Relaxed structures: Mg0.125Zn0.875O/Cd0.25Zn0.75O on Mg0.1875Zn0.8125O(10−10)

Each layer is strained to the substrate's lattice, and an alloy is one quasirandom cell.

Bulk Mg0.125Zn0.875O, strained in its (10-10) plane (Mg0.125Zn0.875O), relaxed in r2SCAN+rVV10:
{"group": "Cm", "cell": {"a": 11.191, "b": 6.458, "c": 10.422, "beta": 90.0}, "sites": [["Mg", "2a", 0.1664, 0, 0.1225], ["Mg", "2a", 0.3336, 0, 0.3735], ["O", "2a", 0.1661, 0.5, 0.8131], ["O", "2a", 0.1666, 0, 0.8152], ["O", "2a", 0.1667, 0.5, 0.3142], ["O", "2a", 0.1685, 0, 0.3112], ["O", "2a", 0.3328, 0, 0.0648], ["O", "2a", 0.3329, 0.5, 0.064], ["O", "2a", 0.3333, 0.5, 0.5633], ["O", "2a", 0.3333, 0, 0.5621], ["O", "4b", 0.0834, 0.2491, 0.5638], ["O", "4b", 0.0836, 0.249, 0.0636], ["O", "4b", 0.416, 0.2502, 0.8136], ["O", "4b", 0.4169, 0.2488, 0.3139], ["Zn", "2a", 0.1655, 0.5, 0.1241], ["Zn", "2a", 0.1665, 0.5, 0.6233], ["Zn", "2a", 0.1676, 0, 0.6254], ["Zn", "2a", 0.3324, 0.5, 0.8743], ["Zn", "2a", 0.3338, 0, 0.875], ["Zn", "2a", 0.3344, 0.5, 0.3731], ["Zn", "4b", 0.0824, 0.2511, 0.874], ["Zn", "4b", 0.0838, 0.2472, 0.3737], ["Zn", "4b", 0.4164, 0.2495, 0.624], ["Zn", "4b", 0.4174, 0.2498, 0.124]]}

Bulk Cd0.25Zn0.75O, strained in its (10-10) plane (4 Cd, 16 O and 12 Zn atoms), relaxed in r2SCAN+rVV10:
32
Lattice="10.422 0 0 0 6.458 0 0 -3.229 5.9511" pbc="T T T"
O 5.884 1.523 0.856
Zn 3.897 1.616 0.935
Zn 9.065 1.624 0.931
O 0.59 1.737 0.879
O 0.681 4.729 0.907
Zn 3.791 4.83 0.969
Zn 9.153 4.818 0.968
O 5.748 4.94 1.061
O 3.359 0.023 1.891
Zn 6.552 0.01 1.932
Cd 1.199 0.032 2.044
O 8.562 -0.011 1.976
Zn 1.286 3.206 1.975
O 3.286 3.199 2.014
O 8.651 3.226 2.032
Cd 6.464 3.203 2.093
O 6.151 -0.072 3.835
Cd 3.958 -0.027 3.948
Zn 9.036 -0.024 3.938
O 0.761 3.226 3.901
Zn 9.21 3.238 3.934
Zn 3.704 3.237 3.97
O 0.588 -0.015 4.095
O 5.655 3.381 4.054
O 8.518 -1.66 4.966
Zn 1.219 -1.625 4.997
Zn 6.54 -1.619 4.969
Zn 1.217 1.611 4.988
O 8.711 1.635 4.984
Cd 6.532 1.684 5.039
O 3.168 -1.692 5.08
O 3.194 1.68 5.057

A superlattice of the two layers (8 Cd, 4 Mg, 64 O and 52 Zn atoms), relaxed in r2SCAN:
128
Lattice="10.422 0 0 0 6.458 0 0 0 23.0935" pbc="T T T"
O 0.62 1.585 0.923
Zn 3.889 1.585 0.931
O 5.884 1.635 0.902
Zn 9.075 1.614 0.856
Zn 9.145 4.838 0.893
O 0.689 4.862 0.936
Zn 3.809 4.874 0.968
O 5.774 4.854 1.142
Zn 1.274 3.206 1.831
O 8.467 3.231 1.818
O 8.471 6.453 1.827
Mg 1.277 0.012 1.864
O 3.228 0.027 1.93
Zn 6.496 0.041 1.92
O 3.25 3.207 1.868
Zn 6.487 3.214 1.922
O 0.657 3.219 3.712
Zn 3.869 3.22 3.744
Zn 9.105 3.224 3.702
O 0.656 6.451 3.713
Zn 9.105 6.454 3.71
Mg 3.89 0.002 3.758
O 5.851 0.02 3.769
O 5.856 3.216 3.772
Zn 1.279 1.601 4.665
O 3.258 1.602 4.68
Zn 6.508 1.617 4.699
O 8.484 1.612 4.657
Zn 1.282 4.839 4.657
O 3.263 4.849 4.667
Zn 6.497 4.848 4.665
O 8.476 4.838 4.651
O 0.659 1.612 6.528
Zn 3.884 1.623 6.545
O 5.865 1.618 6.548
Zn 9.108 1.601 6.533
O 0.659 4.834 6.521
Zn 3.886 4.827 6.537
O 5.869 4.834 6.529
Zn 9.106 4.844 6.526
Mg 1.279 3.225 7.434
Zn 6.5 6.452 7.449
O 3.24 3.227 7.481
Zn 6.512 3.229 7.471
O 8.489 3.224 7.479
Zn 1.282 6.45 7.461
O 3.263 6.452 7.479
O 8.481 6.451 7.488
O 0.664 3.225 9.276
Mg 3.896 3.224 9.319
O 5.857 3.218 9.325
O 0.664 6.456 9.342
O 5.861 6.456 9.295
Zn 9.117 3.219 9.361
Zn 3.88 6.451 9.363
Zn 9.11 6.453 9.365
Zn 6.501 1.597 10.241
Zn 6.506 4.847 10.219
Zn 1.29 1.635 10.259
O 3.27 1.636 10.268
O 8.479 1.611 10.324
Zn 1.287 4.817 10.258
O 3.265 4.811 10.264
O 8.483 4.833 10.317
O 5.854 4.948 12.046
O 5.864 1.505 12.087
Zn 3.893 1.639 12.134
O 0.639 1.748 12.09
O 0.638 4.707 12.089
Zn 3.89 4.817 12.129
Zn 9.106 1.639 12.197
Zn 9.107 4.816 12.189
O 3.367 6.455 13.024
Zn 6.577 6.435 13.077
Zn 1.3 3.228 13.186
O 3.305 3.229 13.204
Cd 6.468 3.241 13.217
Cd 1.202 6.457 13.221
O 8.584 6.455 13.204
O 8.655 3.23 13.276
O 6.137 6.347 14.981
O 0.772 3.225 15.108
Cd 3.948 6.427 15.096
Zn 9.056 6.434 15.148
Zn 3.729 3.245 15.162
Zn 9.218 3.246 15.158
O 5.681 3.375 15.2
O 0.614 6.435 15.286
Zn 1.238 1.605 16.179
O 8.705 1.632 16.178
O 3.217 1.677 16.232
Cd 6.521 1.654 16.181
Zn 1.233 4.824 16.202
Zn 6.543 4.827 16.151
O 8.521 4.807 16.172
O 3.184 4.773 16.266
O 0.69 1.511 18.049
O 5.891 4.763 17.995
O 0.603 4.959 18.034
Zn 3.814 1.61 18.098
Zn 9.156 1.594 18.097
Zn 3.906 4.847 18.074
Zn 9.072 4.862 18.074
O 5.773 1.717 18.178
O 3.362 3.253 19.031
O 8.638 0.006 19.145
Zn 6.555 3.247 19.072
O 8.566 3.223 19.104
Zn 1.302 6.442 19.103
O 3.304 6.438 19.143
Cd 1.201 3.257 19.215
Cd 6.454 6.443 19.251
O 0.761 0.003 21.023
Zn 9.208 0.022 21.03
O 6.138 3.18 20.98
Zn 3.721 0.021 21.091
Cd 3.947 3.211 21.099
Zn 9.04 3.215 21.05
O 5.674 0.161 21.234
O 0.598 3.219 21.282
O 8.514 1.578 22.048
Zn 1.217 1.586 22.147
Zn 6.539 1.646 22.136
Zn 1.225 4.868 22.135
O 8.702 4.878 22.058
O 3.168 1.529 22.211
O 3.205 4.938 22.195
Cd 6.528 4.912 22.227
